Relaxed structures from a DFT study of these cases:
- W on Ga's site with added H near the interface of amorphous HfO2 on amorphous InGa3Zn2O8
- W on Ga's site near the interface of amorphous HfO2 on amorphous InGa3Zn2O8

They can include metastable forms and reference structures, such as a clean host or a free molecule. Learned potentials proposed many of the starting structures, and made any amorphous part.

A periodic cell (Ga29HHf40In10O160WZn20, charge -1, net moment 1 μB), relaxed in HSE06:
261
Lattice="11 0 0 0 11 0 0 0 25.96" pbc="T T T"
Ga 0.886 4.899 0.151
O 0.639 1.433 0.474
Ga 1.845 9.359 0.554
O 4.408 10.941 0.625
O 4.556 5.74 0.731
O 0.62 8.007 0.748
Zn 4.85 1.852 0.95
O 10.295 5.845 0.932
O 3.485 8.455 0.886
In 9.701 2.415 1.032
O 7.716 9.949 1.312
O 1.871 5.567 1.61
O 7.241 5.835 1.715
Zn 7.315 0.826 1.761
Zn 7.135 7.938 1.784
In 9.784 9.823 1.884
O 1.01 10.348 1.909
O 3.217 1.959 2.082
O 6.257 2.603 2.126
Zn 5.76 4.556 2.088
Ga 4.571 9.765 2.089
Ga 1.431 1.31 2.192
Ga 0.517 6.788 2.247
Zn 2.714 3.839 2.336
O 9.112 7.789 2.319
In 3.498 6.797 2.434
O 9.359 0.872 2.476
O 8.924 3.666 2.487
Ga 8.967 5.53 2.537
O 0.87 3.139 2.608
O 5.303 8.08 2.811
O 5.803 0.041 3.017
O 1.724 7.854 3.139
O 4.153 4.79 3.297
O 3.348 10.173 3.403
O 10.662 5.763 3.538
Zn 7.605 2.841 3.633
Zn 4.089 1.016 3.666
Ga 1.519 9.668 3.685
O 1.174 0.715 4.043
O 10.292 9.635 4.03
Ga 0.394 4.155 4.095
O 8.242 6 4.269
In 10.077 0.814 4.52
In 9.07 7.91 4.492
Ga 6.749 10.629 4.524
O 3.664 6.921 4.707
Ga 5.519 7.842 4.689
O 7.14 8.864 4.675
O 8.009 0.959 4.98
O 10.311 2.981 5.038
O 6.644 3.587 5.069
Ga 3.668 5.046 5.107
O 3.674 1.987 5.211
O 1.838 4.697 5.184
O 1.66 9.31 5.529
Ga 7.327 5.172 5.601
O 5.979 6.4 5.708
O 5.845 0.186 6.031
In 1.944 1.144 5.988
Ga 2.828 8.009 5.952
Zn 5.14 2.797 6.14
O 4.607 8.658 6.313
O 9.794 7.768 6.435
O 10.772 0.317 6.523
Zn 10.985 9.289 6.52
Ga 7.44 1.049 6.824
Ga 10.456 3.238 6.849
O 4.222 4.464 6.782
O 1.16 2.613 7.237
Zn 1.647 5.168 7.159
Ga 4.694 10.318 7.154
O 8.107 5.178 7.299
O 10.735 4.968 7.36
O 2.134 7.146 7.395
Zn 5.688 7.179 7.413
O 2.968 10.92 7.375
O 9.104 2.232 7.624
O 6.342 2.29 7.6
Ga 9.543 6.372 7.594
O 8.224 10.671 7.83
Ga 9.879 0.484 8.217
O 7.203 7.682 8.453
O 0.23 9.725 8.501
In 7.719 3.555 8.702
Ga 4.348 4.477 8.74
O 5.632 10.389 8.727
Zn 1.901 2.485 8.945
O 4.613 6.5 8.864
Ga 2.047 10.208 8.851
O 2.468 4.978 8.998
Ga 7.262 9.424 9.016
Ga 2.898 7.128 9.105
O 3.906 2.671 9.187
O 10.119 6.952 9.313
Zn 5.451 1.407 9.355
O 3.309 8.996 9.396
O 6.093 4.571 9.603
O 1.932 0.659 9.913
Ga 10.393 8.717 9.872
O 9.89 0.887 10.044
O 7.169 1.963 10.111
In 6.372 6.627 10.244
O 8.725 9.465 10.26
O 8.845 4.203 10.469
O 1.15 3.011 10.672
O 2.053 6.857 10.721
Ga 4.583 9.739 10.664
Ga 1.82 4.821 10.801
Ga 9.577 5.895 10.809
O 6.23 8.822 10.755
O 4.666 0.539 10.99
Zn 0.479 0.24 11.096
Ga 8.302 0.867 11.062
O 0.644 9.248 11.111
In 3.183 1.969 11.281
O 8.188 6.921 11.355
Zn 7.239 3.485 11.537
O 3.368 4.061 11.605
O 0.106 5.176 11.574
O 5.165 6.482 11.92
Ga 7.909 8.855 11.947
In 10.322 3.099 12
O 3.766 8.996 12.238
W 1.708 7.935 12.328
O 7.434 10.776 12.318
O 8.42 2.112 12.472
Ga 4.527 4.971 12.642
O 10.879 1.016 12.734
H 9.56 9.155 12.749
O 6.033 3.869 12.913
O 0.028 7.318 12.931
O 2.626 0.958 13.009
Zn 5.395 7.988 13.087
O 2.462 6.243 13.159
O 1.067 3.524 13.42
O 7.27 8.21 13.55
Zn 10.018 10.446 13.534
O 9.605 4.456 13.613
Zn 3.259 10.222 13.604
Hf 0.409 5.489 13.778
Hf 7.084 0.923 14.05
Hf 1.241 1.758 14.212
O 2.041 8.489 14.322
O 4.47 5.158 14.543
Zn 8.137 6.88 14.584
O 5.271 1.945 14.715
O 8.579 10.914 14.872
Hf 6.002 3.859 15.005
Hf 3.264 6.776 14.956
O 4.873 8.002 14.99
O 7.769 2.563 15.158
O 0.35 10.878 15.214
O 10.498 2.33 15.315
O 5.952 10.64 15.286
O 7.421 5.255 15.418
O 1.707 5.496 15.452
O 10.207 5.915 15.51
O 3.163 10.534 15.507
Hf 9.254 4.032 15.616
O 2.546 2.239 15.697
Hf 9.702 0.782 16.215
Hf 4.464 0.881 16.21
Hf 1.49 9.433 16.182
O 7.844 7.759 16.324
Hf 6.128 8.889 16.417
O 2.574 7.609 16.754
O 10.919 8.088 16.757
O 5.578 4.008 16.995
Hf 0.666 6.191 17.03
O 0.053 4.009 17.06
Hf 1.893 3.082 17.369
O 8.519 4.381 17.543
O 5.949 1.244 17.612
O 5.408 7.252 17.558
O 10.163 10.371 17.597
Hf 6.883 5.72 17.706
Hf 9.116 8.49 17.793
O 9.378 1.82 17.935
O 4.914 9.809 17.87
O 7.504 9.778 17.852
O 2.216 10.079 17.91
O 3.543 1.955 17.998
O 2.256 4.935 18.085
O 0.992 1.718 18.525
Hf 3.641 8.162 18.471
Hf 5.367 2.921 18.762
Hf 10.001 3.663 18.835
O 8.223 6.875 18.751
O 10.755 5.781 18.872
O 1.647 7.607 19.119
Hf 6.428 10.996 19.213
Hf 10.101 0.444 19.311
O 6.073 4.878 19.346
Hf 2.706 0.476 19.366
O 10.106 8.443 19.599
O 3.833 6.553 19.725
O 6.957 2.146 19.792
Hf 1.768 5.7 19.944
O 4.669 0.936 20.025
O 3.313 9.498 20.13
O 8.372 10.829 20.138
O 8.812 4.535 20.174
O 0.81 10.805 20.221
O 0.737 3.915 20.253
O 4.274 3.463 20.414
Hf 9.458 6.49 20.436
O 9.877 2.125 20.486
Hf 0.919 8.795 20.596
O 6.168 9.749 20.93
O 2.382 1.666 21.119
Hf 4.766 5.353 21.131
Hf 7.662 3.273 21.306
O 0.391 6.791 21.315
O 8.094 7.687 21.352
Hf 0.584 2.37 21.541
O 2.663 5.586 21.748
Hf 8.105 9.631 21.818
O 6.647 4.908 21.945
Hf 4.404 9.056 21.877
O 10.274 9.511 21.946
Hf 4.255 2.023 21.97
O 5.328 7.186 22.038
O 2.312 8.437 22.152
O 9.123 5.636 22.41
O 6.267 2.151 22.487
O 4.239 10.976 22.523
O 4.263 3.973 22.876
Hf 7.254 6.661 22.936
O 8.725 2.828 22.967
Hf 1.666 6.768 23.083
O 0.509 3.508 23.152
O 0.43 0.969 23.26
O 7.246 8.693 23.502
O 8.676 10.771 23.492
Hf 10.661 10.179 23.756
Hf 9.653 4.418 23.908
O 3.183 1.734 24.031
O 0.342 8.23 23.953
O 4.295 8.934 24.024
Hf 7.135 2.179 24.391
O 3.148 6.353 24.397
O 0.331 5.815 24.491
O 5.832 5.938 24.465
O 6.101 0.31 24.636
Hf 3.949 10.877 24.554
Hf 1.295 2.189 24.696
O 8.553 6.472 24.68
Hf 4.181 4.475 24.754
O 1.94 10.36 24.988
O 8.069 3.884 25.108
Hf 7.513 9.961 25.159
O 5.457 2.996 25.363
Hf 10.212 7.386 25.392
Hf 4.674 7.453 25.358
O 10.707 3.518 25.537
O 2.364 3.837 25.498
O 9.612 9.406 25.493
Zn 7.24 5.466 25.815
O 8.223 1.234 25.868
O 6.353 8.345 25.94

A periodic cell (Ga30Hf40In10O160Zn20), relaxed in r2SCAN:
260
Lattice="11 0 0 0 11 0 0 0 25.96" pbc="T T T"
O 6.36 8.381 0.032
Ga 0.914 4.952 0.146
O 0.662 1.46 0.47
Ga 1.856 9.409 0.578
O 4.57 5.783 0.743
O 4.407 10.974 0.652
O 0.613 8.072 0.815
O 10.32 5.893 0.939
O 3.487 8.488 0.907
Zn 4.859 1.885 0.953
In 9.765 2.457 1.081
O 7.718 9.992 1.377
O 1.883 5.596 1.637
O 7.24 5.869 1.727
Zn 7.33 0.883 1.802
Zn 7.132 7.973 1.831
In 9.793 9.842 1.915
Zn 5.745 4.59 2.044
O 1.026 10.398 1.952
O 3.218 1.98 2.101
O 6.261 2.645 2.129
Ga 4.567 9.798 2.116
Ga 1.434 1.327 2.218
Zn 2.696 3.854 2.332
Ga 0.537 6.82 2.285
O 9.089 7.787 2.386
O 9.376 0.912 2.531
O 8.946 3.728 2.504
In 3.513 6.813 2.45
O 0.835 3.148 2.61
Ga 8.969 5.603 2.562
O 5.305 8.113 2.837
O 5.802 0.088 3.041
O 1.731 7.888 3.2
O 4.157 4.763 3.293
O 3.351 10.197 3.449
Zn 7.599 2.955 3.606
O 10.671 5.792 3.568
Zn 4.075 1.038 3.704
Ga 1.503 9.712 3.745
O 10.301 9.65 4.046
O 1.176 0.755 4.109
Ga 0.36 4.157 4.116
O 8.252 5.996 4.323
Ga 6.732 10.631 4.547
In 10.074 0.812 4.598
In 9.085 7.919 4.565
O 3.67 6.875 4.691
Ga 5.516 7.845 4.712
O 7.138 8.867 4.698
O 8.018 0.895 5.06
O 10.292 2.985 5.086
O 6.664 3.557 5.096
Ga 3.652 4.987 5.111
O 3.648 2.071 5.202
O 1.816 4.662 5.203
Ga 7.318 5.156 5.643
O 1.63 9.323 5.582
O 5.986 6.402 5.718
Ga 2.789 7.979 5.882
O 5.788 0.181 6.037
In 1.924 1.28 6.066
Zn 5.152 2.767 6.158
O 4.561 8.645 6.295
O 9.751 7.813 6.529
O 10.783 0.302 6.622
Zn 0.009 9.275 6.671
O 4.256 4.443 6.772
Ga 7.412 0.974 6.881
Ga 10.388 3.297 6.908
Zn 1.572 5.164 7.179
Ga 4.643 10.288 7.164
O 1.086 2.675 7.349
O 10.645 5.052 7.344
O 2.078 7.122 7.314
O 2.949 0.002 7.402
O 8.029 5.147 7.364
Zn 5.69 7.155 7.424
O 6.321 2.246 7.615
O 9.076 2.232 7.676
Ga 9.401 6.42 7.702
O 8.217 10.631 7.902
Ga 9.845 0.499 8.303
O 7.208 7.619 8.481
Ga 4.255 4.388 8.737
O 0.216 9.722 8.669
O 5.62 10.321 8.713
In 7.667 3.504 8.766
O 4.541 6.516 8.818
Ga 2.005 10.381 8.888
O 2.426 4.884 8.977
Ga 2.853 7.209 8.996
O 3.83 2.557 9.137
Zn 1.739 2.798 9.146
Ga 7.233 9.344 9.119
Zn 5.402 1.336 9.302
O 3.226 9.08 9.337
O 9.874 6.968 9.439
O 5.974 4.481 9.6
O 1.767 0.805 10.009
Ga 10.316 8.689 10.026
O 9.818 0.905 10.129
O 7.124 1.82 10.119
In 6.184 6.54 10.273
O 1.768 6.976 10.415
O 8.636 9.478 10.411
O 0.616 3.568 10.569
O 8.67 4.211 10.603
Ga 4.518 9.655 10.648
O 6.104 8.717 10.776
Ga 1.685 5.085 10.902
O 4.694 0.434 10.981
Ga 9.318 5.944 10.988
Ga 8.193 0.613 11.118
Zn 0.371 0.168 11.214
In 3.249 1.834 11.295
Zn 6.969 3.292 11.54
O 3.198 3.878 11.482
O 7.835 6.836 11.533
O 0.392 9.18 11.456
O 4.821 6.311 11.81
In 10.046 2.98 11.888
O 10.882 5.938 11.891
Ga 1.878 7.815 12.114
O 3.525 8.892 12.127
Ga 7.671 8.664 12.282
O 7.369 10.554 12.449
O 8.146 1.939 12.511
O 10.8 1.187 12.684
Ga 4.132 4.879 12.681
O 2.246 5.973 12.692
O 5.791 3.816 12.89
O 2.538 0.813 12.97
Zn 4.887 7.707 13.054
O 9.175 8.263 13.382
O 1.212 3.508 13.533
O 9.677 4.258 13.553
Zn 10.7 9.282 13.564
Zn 2.889 9.994 13.593
Hf 0.525 5.322 13.738
O 6.615 8.124 13.839
O 1.433 8.514 13.858
Hf 7.064 0.817 14.091
Hf 1.145 1.649 14.153
O 4.263 4.888 14.563
Zn 8.323 7.027 14.615
O 5.277 1.857 14.894
Hf 5.999 3.775 14.923
O 4.285 7.61 14.925
O 5.692 10.468 15.035
O 7.736 2.599 15.112
O 0.27 10.752 15.054
O 8.334 10.823 15.153
O 10.453 2.259 15.328
O 7.402 5.306 15.363
O 1.8 5.609 15.393
O 10.206 5.885 15.368
Hf 9.23 3.964 15.529
O 3 10.313 15.461
O 2.449 1.983 15.755
Hf 5.851 8.586 15.784
Hf 3.692 6.073 16.06
Hf 4.429 0.588 16.244
Hf 9.716 0.658 16.188
O 7.674 7.845 16.437
Hf 1.343 9.518 16.379
O 10.757 8.067 16.7
O 2.419 7.69 16.848
O 5.371 4.191 16.89
Hf 0.571 6.213 16.883
O 0.087 4.051 17.002
O 5.197 7.006 17.238
Hf 1.917 3.065 17.298
O 4.959 9.642 17.424
O 8.534 4.39 17.496
O 10.63 10.399 17.534
Hf 6.992 5.785 17.59
O 5.897 1.197 17.665
Hf 9.098 8.59 17.814
O 9.423 1.798 17.906
O 2.405 5.069 17.881
O 2.384 10.251 17.931
O 3.553 2.074 18.067
O 8.147 10.318 18.216
Hf 3.621 8.382 18.449
O 1.031 1.851 18.566
Hf 5.354 3.022 18.685
O 8.246 6.949 18.742
Hf 10.069 3.655 18.785
O 10.828 5.896 18.816
O 6.093 4.99 19.23
O 1.669 7.834 19.235
Hf 9.975 0.398 19.284
Hf 6.61 0.261 19.398
Hf 2.729 0.638 19.425
O 3.877 6.688 19.618
O 10.057 8.623 19.632
O 7.008 2.31 19.74
Hf 1.811 5.85 19.843
O 4.743 1.068 20.082
O 8.88 4.585 20.111
O 3.499 9.669 20.104
O 0.813 4.026 20.201
O 0.789 10.902 20.218
O 9.937 2.194 20.408
O 4.33 3.562 20.379
Hf 9.486 6.526 20.427
O 8.386 0.174 20.555
Hf 0.855 8.927 20.692
O 6.244 9.819 20.922
Hf 4.809 5.465 21.022
O 2.424 1.758 21.173
Hf 7.752 3.357 21.318
O 0.382 6.854 21.317
O 8.162 7.739 21.393
Hf 0.607 2.463 21.492
O 2.708 5.711 21.651
O 6.672 4.977 21.873
Hf 4.47 9.15 21.865
Hf 8.148 9.695 21.925
Hf 4.317 2.124 21.977
O 5.368 7.258 22.01
O 2.352 8.536 22.133
O 10.29 9.559 22.056
O 9.12 5.617 22.381
O 4.307 0.061 22.545
O 6.329 2.228 22.484
O 4.282 4.061 22.853
Hf 7.268 6.701 22.929
O 8.797 2.847 22.974
O 0.543 3.574 23.133
Hf 1.712 6.838 23.052
O 0.46 1.026 23.256
O 7.231 8.744 23.55
O 8.707 10.83 23.613
Hf 9.694 4.462 23.907
Hf 10.715 10.259 23.852
O 0.417 8.299 24.001
O 4.315 8.992 24.037
O 3.221 1.802 24.063
Hf 7.19 2.215 24.405
O 3.172 6.399 24.377
O 0.369 5.869 24.479
O 5.856 5.989 24.468
Hf 3.973 10.936 24.567
O 6.123 0.359 24.681
Hf 1.32 2.24 24.687
Hf 4.21 4.512 24.741
O 8.587 6.541 24.666
O 1.939 10.416 25.008
O 8.076 3.953 25.082
Hf 7.523 10.001 25.221
O 5.488 3.037 25.373
Hf 10.253 7.426 25.399
Hf 4.686 7.504 25.358
O 10.731 3.566 25.544
O 2.392 3.894 25.511
O 9.64 9.447 25.577
Zn 7.273 5.536 25.818
O 8.243 1.302 25.937
